Relaxed structures: Sc2AlP3

Hydrostatic pressure was applied to Sc2AlP3. The atoms and the lattice relaxed at each pressure.

Sc2AlP3 (P-6m2), at 2.5 GPa, relaxed in r2SCAN (VASP):
{"group": "P-6m2", "cell": {"a": 3.65, "c": 9.309}, "sites": [["Al", "1f", "2/3", "1/3", 0.5], ["P", "1a", 0, 0, 0], ["P", "2h", "1/3", "2/3", 0.3427], ["Sc", "2i", "2/3", "1/3", 0.1726]]}

Sc2AlP3 (P-6m2), at 5 GPa, relaxed in r2SCAN (VASP):
{"group": "P-6m2", "cell": {"a": 3.621, "c": 9.251}, "sites": [["Al", "1f", "2/3", "1/3", 0.5], ["P", "1a", 0, 0, 0], ["P", "2h", "1/3", "2/3", 0.343], ["Sc", "2i", "2/3", "1/3", 0.1728]]}

Sc2AlP3 (P-6m2), at 7.5 GPa, relaxed in r2SCAN (VASP):
{"group": "P-6m2", "cell": {"a": 3.595, "c": 9.198}, "sites": [["Al", "1f", "2/3", "1/3", 0.5], ["P", "1a", 0, 0, 0], ["P", "2h", "1/3", "2/3", 0.3432], ["Sc", "2i", "2/3", "1/3", 0.173]]}

Sc2AlP3 (P-6m2), at 7.5 GPa, relaxed in PBEsol (GPAW):
{"group": "P-6m2", "cell": {"a": 3.562, "c": 9.106}, "sites": [["Al", "1f", "2/3", "1/3", 0.5], ["P", "1a", 0, 0, 0], ["P", "2h", "1/3", "2/3", 0.342], ["Sc", "2i", "2/3", "1/3", 0.1734]]}

Sc2AlP3 (P-6m2), at 10 GPa, relaxed in r2SCAN (VASP):
{"group": "P-6m2", "cell": {"a": 3.571, "c": 9.148}, "sites": [["Al", "1f", "2/3", "1/3", 0.5], ["P", "1a", 0, 0, 0], ["P", "2h", "1/3", "2/3", 0.3435], ["Sc", "2i", "2/3", "1/3", 0.1732]]}
